Relaxed point defects in LaRhIn (P-62m)

Each is one defect in a periodic cell, named by the atoms that it adds and removes. Nearby atoms may have rearranged, and its site needn't be the most stable one. Unless it was free, the lattice is the bulk crystal's, which may come from another functional.

One La vacancy (In18La17Rh18), relaxed in r2SCAN:
53
Lattice="7.6553 0 -8.2468 -3.8276 6.6297 -8.2468 3.8276 6.6297 8.2468" pbc="T T T"
In 1.994 6.63 -14.504
Rh 3.856 6.63 -12.38
In 4.674 5.086 -10.153
In 4.674 8.174 -10.153
In 1.714 6.63 -10.016
La 6.133 2.707 -8.321
La 6.133 10.552 -8.321
La 2.19 3.79 -8.218
La 7.104 6.63 -8.193
La 2.19 9.469 -8.218
Rh 3.659 6.63 -8.021
In 1.433 6.63 -6.463
In 4.814 4.908 -6.252
In -2.785 5.117 -6.333
In -2.785 8.142 -6.333
In 4.814 8.351 -6.252
Rh 3.827 2.168 -6.224
Rh 7.712 4.409 -6.202
Rh 7.712 8.85 -6.202
Rh 3.827 11.091 -6.224
Rh -0.038 4.231 -6.059
Rh -0.038 9.029 -6.059
Rh 3.685 6.63 -4.416
La 6.966 6.63 -4.252
La 2.234 3.945 -4.218
La 2.234 9.314 -4.218
La 6.127 2.66 -4.12
La 6.127 10.6 -4.12
La -0.748 6.63 -3.992
Rh 3.942 2.367 -2.193
In 4.743 5.083 -2.211
In 4.743 8.177 -2.211
Rh 3.942 10.893 -2.193
Rh 7.618 4.361 -2.079
In 2.017 6.63 -2.125
In 9.441 6.63 -2.107
Rh 7.618 8.898 -2.079
In 1.179 1.619 -1.977
Rh 0.011 4.45 -1.985
Rh 0.011 8.81 -1.985
In 1.179 11.641 -1.977
Rh 11.372 6.63 -0.184
La 2.343 3.94 0.035
Rh 3.842 6.63 -0.009
La 6.921 6.63 0.003
La 2.343 9.319 0.035
In 4.75 5.09 2.187
In 2.05 6.63 2.187
In 4.75 8.17 2.187
La 7.087 6.63 4.121
La 2.249 3.827 4.222
La 2.249 9.433 4.222
Rh 3.853 6.63 4.382
